Relaxed point defects in YSb3S6 (P21/m)

Each is one defect in a periodic cell, named by the atoms that it adds and removes. Nearby atoms may have rearranged, and its site needn't be the most stable one. Unless it was free, the lattice is the bulk crystal's, which may come from another functional.

S in place of one Sb atom (S37Sb17Y6, charge +1), loosely relaxed in r2SCAN+rVV10:
60
Lattice="11.2015 0 0.3389 0 11.4365 0 -2.093 0 11.366" pbc="T T T"
Y 2.006 0.953 0.247
Y 2.052 4.76 0.369
Y 2.05 8.584 0.366
S 4.148 2.829 0.507
S 4.167 6.669 0.547
S 4.15 10.507 0.506
S 10.523 0.953 1.572
S 10.524 4.811 1.624
S 10.523 8.531 1.623
Sb 6.21 0.955 1.996
Sb 6.123 4.748 2.08
Sb 6.121 8.595 2.078
S 1.903 2.836 2.443
S 1.904 10.509 2.444
S 1.888 6.673 2.497
S 7.754 2.853 2.588
S 7.682 6.673 2.642
S 7.751 10.492 2.592
Sb -0.369 2.849 3.374
Sb -0.425 6.67 3.377
Sb -0.367 10.491 3.378
Sb 2.906 0.951 4.633
Sb 2.914 4.815 4.694
Sb 2.915 8.528 4.695
S 0.432 0.952 5.077
S 0.433 4.739 5.062
S 0.432 8.599 5.062
S 6.007 0.957 5.226
S 6.268 4.706 5.327
S 6.267 8.64 5.324
S 3.112 2.862 6.345
S 3.112 10.479 6.346
S 3.099 6.671 6.369
S 8.853 6.673 6.73
S 8.642 2.592 6.815
S 8.643 10.753 6.811
Sb 5.881 2.851 6.873
Sb 5.891 10.497 6.871
Sb 6.411 6.675 7.015
S 8.927 0.956 8.061
Sb 9.584 4.699 8.546
Sb 9.583 8.638 8.544
S 1.303 0.953 9.021
S 1.39 4.783 9.088
S 1.389 8.555 9.086
S 7.193 0.948 9.3
S 7.232 4.759 9.277
S 7.232 8.581 9.277
Sb 2.919 2.828 9.579
Sb 3.006 6.668 9.639
Sb 2.916 10.511 9.576
S -1.39 6.671 10.102
S -1.378 2.936 10.184
S -1.38 10.406 10.185
S 5.054 0.955 11.051
S 4.962 4.76 11.18
S 4.964 8.587 11.179
Y 7.135 2.894 11.405
Y 7.051 6.671 11.393
Y 7.136 10.447 11.407

Y in place of one S atom (S35Sb18Y7, charge +1), loosely relaxed in r2SCAN+rVV10:
60
Lattice="11.2015 0 0.3389 0 11.4365 0 -2.093 0 11.366" pbc="T T T"
Y 2.016 0.952 0.273
Y 2.073 4.752 0.348
Y 2.07 8.589 0.357
S 4.203 2.837 0.496
S 4.201 10.503 0.506
S 4.192 6.67 0.585
S 10.523 0.955 1.591
S 10.544 4.769 1.604
S 10.541 8.57 1.62
Sb 5.844 0.96 1.842
Sb 6.124 4.8 2.184
Sb 6.114 8.549 2.184
S 1.941 2.842 2.451
S 1.902 6.667 2.471
S 1.937 10.505 2.458
S 7.608 2.746 2.708
S 7.732 6.676 2.671
S 7.594 10.603 2.708
Sb -0.353 2.899 3.326
Sb -0.354 10.434 3.342
Sb -0.385 6.664 3.397
Sb 2.901 0.951 4.63
Sb 2.942 4.811 4.704
Sb 2.945 8.529 4.705
Y 7.548 0.953 4.937
S 0.44 0.953 5.018
S 0.437 4.744 5.056
S 0.434 8.585 5.053
S 6.09 8.487 5.249
S 6.082 4.863 5.253
S 3.095 2.845 6.334
S 3.093 10.494 6.33
S 3.038 6.672 6.397
S 8.663 2.799 6.63
S 8.671 10.554 6.614
Sb 5.831 2.874 6.695
S 8.723 6.672 6.739
Sb 5.836 10.475 6.694
Sb 6.149 6.676 6.951
Sb 9.424 0.956 8.287
Sb 9.483 4.819 8.445
Sb 9.492 8.515 8.472
S 1.442 0.945 9.055
S 1.443 4.788 9.12
S 1.447 8.557 9.128
S 7.21 0.946 9.312
S 7.232 4.779 9.343
S 7.231 8.565 9.349
Sb 3.035 2.853 9.559
Sb 3.046 10.482 9.575
Sb 3.042 6.671 9.677
S -1.334 6.678 10.122
S -1.319 2.891 10.165
S -1.327 10.446 10.179
S 4.978 0.958 11.134
Y 7.158 2.852 11.345
S 5.01 4.725 11.292
S 5.001 8.627 11.293
Y 7.076 6.67 11.406
Y 7.149 10.487 11.358

Y in place of one S atom (S35Sb18Y7, charge +3), loosely relaxed in r2SCAN+rVV10:
60
Lattice="11.2015 0 0.3389 0 11.4365 0 -2.093 0 11.366" pbc="T T T"
Y 1.969 0.951 0.319
Y 2.067 4.766 0.333
Y 2.066 8.578 0.331
S 4.147 2.847 0.506
S 4.148 10.495 0.506
S 4.187 6.667 0.567
S 10.515 4.75 1.578
S 10.52 8.586 1.563
S 10.342 0.954 1.687
Sb 5.867 0.958 1.923
Sb 6.076 4.832 2.168
Sb 6.075 8.523 2.164
S 1.936 2.853 2.442
S 1.912 6.672 2.411
S 1.933 10.488 2.433
S 7.585 2.773 2.662
S 7.708 6.676 2.678
S 7.588 10.575 2.656
Sb -0.293 3.163 3.284
Sb -0.294 10.176 3.284
Sb -0.312 6.672 3.449
Y 8.833 0.956 4.396
Sb 2.729 0.95 4.75
Sb 3.116 4.772 4.814
Sb 3.115 8.571 4.818
S 0.252 0.927 5.119
S 0.461 4.802 5.063
S 0.46 8.541 5.065
S 6.004 4.716 5.33
S 6.009 8.62 5.328
S 3.035 2.835 6.404
S 3.056 10.503 6.412
S 3.05 6.67 6.456
S 8.65 2.774 6.568
S 8.663 10.582 6.56
S 8.71 6.671 6.687
Sb 6.15 2.648 6.87
Sb 6.169 10.683 6.872
Sb 6.178 6.67 6.986
Sb 9.529 0.956 8.422
Sb 9.454 4.824 8.432
Sb 9.456 8.506 8.424
S 1.387 0.958 9.072
S 1.366 4.797 9.113
S 1.371 8.544 9.113
S 7.19 0.951 9.221
S 7.146 4.747 9.249
S 7.148 8.596 9.24
Sb 2.969 2.869 9.575
Sb 2.987 6.67 9.632
Sb 2.966 10.477 9.573
S -1.435 2.843 10.148
S -1.46 6.674 10.099
S -1.429 10.502 10.147
S 4.902 0.959 11.132
S 4.956 4.736 11.276
S 4.952 8.617 11.271
Y 7.047 2.839 11.38
Y 6.974 6.673 11.39
Y 7.048 10.506 11.375

Y in place of one S atom (S35Sb18Y7, charge +5), loosely relaxed in r2SCAN+rVV10:
60
Lattice="11.2015 0 0.3389 0 11.4365 0 -2.093 0 11.366" pbc="T T T"
Y 1.946 0.947 0.34
Y 2.031 4.754 0.342
Y 2.03 8.573 0.348
S 4.12 2.85 0.493
S 4.12 10.469 0.494
S 4.169 6.661 0.568
S 10.488 4.755 1.555
S 10.482 8.582 1.562
S 10.342 0.947 1.713
Sb 5.815 0.947 1.91
Sb 6.011 4.812 2.11
Sb 6.015 8.509 2.096
S 1.941 2.877 2.445
S 1.867 6.662 2.404
S 1.928 10.461 2.447
S 7.521 2.765 2.681
S 7.623 6.659 2.727
S 7.527 10.563 2.669
Sb -0.259 3.169 3.344
Sb -0.288 10.128 3.299
Sb -0.343 6.647 3.47
Y 8.878 0.939 4.249
Sb 2.716 0.946 4.778
Sb 3.069 8.573 4.838
Sb 3.105 4.758 4.851
S 0.23 0.975 5.104
S 0.455 4.813 5.104
S 0.436 8.512 5.089
S 5.99 4.768 5.431
S 6.004 8.586 5.403
S 3.028 2.83 6.423
S 2.997 10.493 6.417
S 8.657 2.752 6.534
S 3.045 6.67 6.496
S 8.668 10.653 6.495
S 8.677 6.679 6.674
Sb 6.064 6.694 6.995
Sb 6.299 3.002 7.229
Sb 6.316 10.376 7.171
Sb 9.506 4.847 8.3
Sb 9.521 8.502 8.353
Sb 9.556 0.971 8.491
S 7.095 8.799 9.035
S 1.341 0.943 9.068
S 7.108 4.596 9.077
S 1.288 4.804 9.117
S 1.287 8.523 9.119
S 7.214 0.956 9.3
Sb 2.907 10.466 9.55
Sb 2.903 2.863 9.551
Sb 2.918 6.662 9.603
S -1.701 6.696 9.964
S -1.458 10.479 10.149
S -1.46 2.85 10.151
S 4.86 0.952 11.121
S 4.96 8.597 11.245
S 4.948 4.723 11.252
Y 7.025 2.803 11.447
Y 7.015 10.536 11.433
Y 6.877 6.648 11.582

Y in place of one S atom (S35Sb18Y7, charge -1), loosely relaxed in r2SCAN+rVV10:
60
Lattice="11.2015 0 0.3389 0 11.4365 0 -2.093 0 11.366" pbc="T T T"
Y 2.036 0.964 0.253
Y 2.031 4.754 0.302
Y 2.073 8.594 0.306
S 4.266 2.786 0.42
S 4.268 10.594 0.382
S 4.166 6.663 0.459
Y 6.232 0.973 1.16
S 10.535 1.022 1.492
S 10.577 4.831 1.468
S 10.624 8.472 1.482
Sb 6.224 4.812 1.995
Sb 6.293 8.599 1.984
S 7.83 10.499 2.326
S 1.921 2.809 2.433
S 7.682 2.853 2.393
S 1.992 6.672 2.407
S 1.928 10.567 2.389
S 7.842 6.683 2.521
Sb -0.488 2.804 3.184
Sb -0.393 10.356 3.329
Sb -0.238 6.71 3.474
Sb 4.845 0.034 3.675
Sb 2.995 4.904 4.72
Sb 3.541 8.851 4.786
S -0.293 0.917 4.864
Sb 2.524 1.073 4.859
S 0.486 8.611 5
S 0.52 4.761 5.066
S 6.183 4.799 5.211
S 6.544 0.95 5.273
S 6.045 8.564 5.278
S 3.359 2.971 6.368
S 3.205 6.723 6.406
S 8.852 10.246 6.47
S 3 10.568 6.508
S 8.757 2.895 6.573
S 8.733 6.635 6.605
Sb 6.218 2.947 6.844
Sb 6.113 6.691 6.87
Sb 6.654 10.848 7.36
Sb 9.258 0.81 8.101
Sb 9.644 8.416 8.222
Sb 9.573 4.69 8.28
S 1.368 0.988 8.905
S 1.41 4.772 9.043
S 1.416 8.567 9.068
S 7.29 4.737 9.196
S 7.365 8.607 9.181
Sb 2.969 10.488 9.335
Sb 2.972 2.886 9.381
Sb 3.072 6.677 9.589
S -1.354 2.827 10.008
S -1.293 6.656 10.045
S -1.314 10.505 10.063
S 5.664 0.951 10.376
S 5.05 8.548 11.022
S 5 4.812 11.055
Y 7.18 6.667 11.289
Y 7.227 2.99 11.363
Y 7.273 10.372 11.38

Y in place of one S atom (S35Sb18Y7, charge -3), relaxed in r2SCAN+rVV10:
60
Lattice="11.2015 0 0.3389 0 11.4365 0 -2.093 0 11.366" pbc="T T T"
Y 1.971 0.937 0.251
Y 2.051 4.742 0.315
Y 2.055 8.576 0.312
S 4.112 2.827 0.648
S 4.191 6.653 0.569
S 4.083 10.473 0.716
S 10.448 0.965 1.508
S 10.505 4.733 1.516
S 10.513 8.566 1.521
Sb 5.704 0.927 2.076
Sb 6.146 4.735 2.299
S 1.899 6.67 2.349
Sb 6.154 8.542 2.288
S 1.84 2.82 2.428
S 1.82 10.538 2.435
S 7.779 6.642 2.677
S 7.505 10.642 2.887
S 7.478 2.648 2.955
Sb -0.318 6.697 3.396
Sb -0.433 2.894 3.457
Sb -0.419 10.465 3.516
Sb 2.994 0.94 4.236
Sb 3.173 4.846 4.697
Sb 3.3 8.557 4.737
S 0.315 0.968 5.03
S 0.453 4.781 5.01
S 0.491 8.582 5.005
Y 7.166 0.854 5.241
S 5.821 4.9 5.222
S 5.892 8.597 5.263
S 2.952 2.791 6.161
S 3.012 10.581 6.202
S 2.954 6.706 6.4
S 8.679 2.728 6.458
S 8.788 10.507 6.487
S 8.62 6.695 6.628
Sb 6.04 6.725 6.844
Sb 5.269 2.498 7.134
Sb 5.243 11.056 7.427
Sb 9.598 0.968 7.975
Sb 9.427 8.594 8.281
Sb 9.467 4.836 8.413
S 1.506 4.738 9.128
S 1.492 8.562 9.142
S 1.618 0.917 9.156
S 7.4 0.919 9.17
S 7.191 4.768 9.253
S 7.2 8.579 9.265
Sb 3 6.652 9.639
Sb 3.249 2.773 9.781
Sb 3.232 10.501 9.829
S -1.366 6.634 10.02
S -1.281 2.901 10.056
S -1.267 10.424 10.084
S 5.044 0.939 11.044
Y 7.211 2.811 11.249
Y 7.232 10.5 11.283
S 5.059 4.65 11.372
Y 7.097 6.649 11.39
S 5.071 8.655 11.375

Y in place of one S atom (S35Sb18Y7, charge +2, atomic moments summing to 0.5 μB), loosely relaxed in r2SCAN+rVV10:
60
Lattice="11.2015 0 0.3389 0 11.4365 0 -2.093 0 11.366" pbc="T T T"
Y 1.976 0.954 0.323
Y 2.069 4.765 0.339
Y 2.068 8.583 0.34
S 4.158 2.844 0.527
S 4.158 10.496 0.515
S 4.193 6.669 0.581
S 10.52 4.75 1.59
S 10.526 8.588 1.582
S 10.36 0.957 1.695
Sb 5.876 0.948 1.953
Sb 6.081 4.827 2.158
Sb 6.087 8.524 2.168
S 1.909 6.67 2.426
S 1.929 2.852 2.454
S 1.929 10.493 2.451
S 7.62 10.567 2.625
S 7.59 2.774 2.672
S 7.72 6.669 2.657
Sb -0.313 3.125 3.287
Sb -0.31 10.214 3.305
Sb -0.325 6.672 3.449
Y 8.737 0.946 4.482
Sb 2.736 0.953 4.733
Sb 3.08 4.769 4.807
Sb 3.094 8.552 4.794
S 0.25 0.929 5.111
S 0.448 4.793 5.064
S 0.453 8.543 5.067
S 6.01 4.774 5.306
S 6.008 8.487 5.26
S 3.02 2.838 6.403
S 3.06 10.494 6.384
S 3.031 6.665 6.453
Sb 6.106 10.717 6.502
S 8.647 2.804 6.605
S 8.662 10.576 6.57
Sb 6.107 2.698 6.739
S 8.704 6.668 6.717
Sb 6.155 6.662 7
Sb 9.457 0.952 8.431
Sb 9.463 4.82 8.442
Sb 9.435 8.512 8.448
S 1.396 0.951 9.083
S 1.391 4.792 9.129
S 1.392 8.551 9.125
S 7.174 0.962 9.286
S 7.186 4.757 9.298
S 7.153 8.599 9.278
Sb 2.988 2.855 9.595
Sb 2.996 10.484 9.583
Sb 3.003 6.674 9.65
S -1.415 6.687 10.125
S -1.392 2.855 10.179
S -1.405 10.497 10.175
S 4.898 0.961 11.155
S 4.966 4.736 11.271
S 4.955 8.609 11.269
Y 7.07 2.835 11.371
Y 7.008 6.681 11.382
Y 7.059 10.509 11.359

Y in place of one S atom (S35Sb18Y7, charge +4, atomic moments summing to 0.5 μB), loosely relaxed in r2SCAN+rVV10:
60
Lattice="11.2015 0 0.3389 0 11.4365 0 -2.093 0 11.366" pbc="T T T"
Y 1.951 0.95 0.339
Y 2.034 4.765 0.336
Y 2.037 8.58 0.342
S 4.122 2.854 0.508
S 4.125 10.482 0.51
S 4.17 6.667 0.569
S 10.486 4.76 1.557
S 10.487 8.584 1.557
S 10.329 0.953 1.707
Sb 5.831 0.957 1.928
Sb 6.032 4.831 2.136
Sb 6.039 8.513 2.13
S 1.924 2.871 2.443
S 1.876 6.669 2.406
S 1.919 10.476 2.443
S 7.541 2.773 2.676
S 7.666 6.668 2.683
S 7.544 10.571 2.678
Sb -0.291 3.176 3.308
Sb -0.304 10.15 3.28
Sb -0.342 6.662 3.454
Y 8.853 0.954 4.325
Sb 2.712 0.945 4.78
Sb 3.087 4.766 4.84
Sb 3.073 8.575 4.835
S 0.23 0.961 5.11
S 0.438 4.813 5.081
S 0.43 8.528 5.073
S 5.982 4.729 5.385
S 5.987 8.582 5.4
S 3.001 2.838 6.426
S 3.014 10.495 6.428
S 3.026 6.671 6.478
S 8.658 10.607 6.535
S 8.647 2.771 6.561
S 8.677 6.669 6.687
Sb 6.192 2.787 7.016
Sb 6.115 6.648 7.013
Sb 6.249 10.47 7.082
Sb 9.446 4.82 8.37
Sb 9.481 8.499 8.391
Sb 9.537 0.965 8.476
S 1.353 0.952 9.078
S 1.316 4.803 9.12
S 1.322 8.537 9.121
S 7.111 8.703 9.134
S 7.11 4.667 9.174
S 7.193 0.949 9.273
Sb 2.925 2.871 9.572
Sb 2.943 6.667 9.616
Sb 2.925 10.475 9.574
S -1.578 6.7 10.042
S -1.458 2.838 10.155
S -1.451 10.496 10.152
S 4.87 0.957 11.138
S 4.935 4.728 11.262
S 4.944 8.615 11.259
Y 7.022 2.827 11.413
Y 6.917 6.659 11.433
Y 7.022 10.523 11.411

Y in place of one S atom (S35Sb18Y7, charge -2, atomic moments summing to 0.5 μB), relaxed in r2SCAN+rVV10:
60
Lattice="11.2015 0 0.3389 0 11.4365 0 -2.093 0 11.366" pbc="T T T"
Y 2.038 0.961 0.271
Y 2.031 4.765 0.294
Y 2.071 8.582 0.306
S 4.281 2.785 0.416
S 4.271 10.584 0.359
S 4.177 6.655 0.453
Y 6.233 0.972 1.153
S 10.534 1.025 1.503
S 10.593 4.824 1.472
S 10.63 8.481 1.499
Sb 6.248 4.811 2.006
Sb 6.3 8.589 1.964
S 7.835 10.49 2.297
S 1.926 2.807 2.434
S 7.696 2.848 2.385
S 2.01 6.664 2.418
S 1.895 10.561 2.41
S 7.864 6.689 2.512
Sb -0.486 2.792 3.193
Sb -0.438 10.347 3.352
Sb -0.22 6.698 3.49
Sb 4.825 11.433 3.608
Sb 3.041 4.871 4.734
Sb 3.626 8.875 4.735
Sb 2.49 1.032 4.807
S -0.318 0.922 4.88
S 0.448 8.606 5.007
S 0.546 4.757 5.076
S 6.456 0.975 5.222
S 6.166 4.746 5.213
S 6.075 8.532 5.259
S 3.321 2.906 6.364
S 3.23 6.7 6.4
S 8.771 10.311 6.497
S 2.978 10.554 6.465
S 8.707 2.898 6.635
S 8.72 6.625 6.583
Sb 6.052 6.647 6.837
Sb 6.138 2.91 6.969
Sb 6.6 11.121 7.423
Sb 9.577 8.455 8.15
Sb 9.296 0.851 8.194
Sb 9.583 4.712 8.242
S 1.382 0.989 8.901
S 1.42 4.764 9.04
S 1.421 8.551 9.058
S 7.332 4.76 9.223
S 7.355 8.592 9.201
Sb 2.971 10.477 9.315
Sb 2.987 2.883 9.371
Sb 3.08 6.67 9.58
S -1.324 2.825 10.021
S -1.249 6.669 10.064
S -1.28 10.506 10.095
S 5.677 0.961 10.379
S 5.06 8.538 11.01
S 5.031 4.813 11.057
Y 7.222 6.675 11.282
Y 7.258 2.991 11.361
Y 7.297 10.371 11.356

Sb in place of one S atom (S35Sb19Y6, charge -1), relaxed in r2SCAN+rVV10:
60
Lattice="11.2015 0 0.3389 0 11.4365 0 -2.093 0 11.366" pbc="T T T"
Y 2.017 0.952 0.334
Y 2.018 4.759 0.347
Y 2.018 8.58 0.343
S 4.162 2.848 0.535
S 4.158 6.668 0.546
S 4.161 10.485 0.533
S 10.506 0.951 1.577
S 10.514 4.781 1.572
S 10.512 8.559 1.569
Sb 6.123 0.952 1.933
Sb 6.139 4.769 2.042
Sb 6.14 8.575 2.041
S 1.901 2.846 2.466
S 7.731 2.868 2.516
S 1.895 6.672 2.474
S 1.906 10.498 2.466
S 7.735 10.476 2.513
S 7.72 6.673 2.603
Sb -0.415 6.671 3.319
Sb -0.389 2.799 3.412
Sb -0.382 10.541 3.413
Sb 3.119 0.947 4.806
Sb 2.864 4.762 4.783
Sb 2.871 8.573 4.786
Sb 6.122 0.954 5.049
S 0.237 0.955 5.076
S 0.36 4.762 5.057
S 0.366 8.578 5.06
S 6.047 4.811 5.308
S 6.043 8.536 5.316
S 2.992 6.666 6.438
S 2.971 2.87 6.452
S 2.97 10.466 6.456
S 8.63 2.904 6.696
S 8.714 6.669 6.682
S 8.635 10.439 6.701
Sb 6.061 2.964 7.013
Sb 6.188 6.669 6.965
Sb 6.068 10.386 7.019
Sb 9.483 0.957 8.24
Sb 9.533 4.754 8.355
Sb 9.535 8.584 8.358
S 1.394 0.95 9.107
S 1.404 4.761 9.119
S 1.407 8.572 9.113
S 7.256 0.952 9.258
S 7.293 4.799 9.323
S 7.291 8.538 9.317
Sb 2.989 2.851 9.614
Sb 2.997 6.663 9.639
Sb 2.989 10.48 9.612
S -1.344 2.855 10.132
S -1.345 10.483 10.13
S -1.309 6.668 10.158
S 5.025 0.956 11.05
S 4.978 4.777 11.138
S 4.977 8.566 11.137
Y 7.137 2.865 11.351
Y 7.145 6.669 11.389
Y 7.137 10.473 11.35
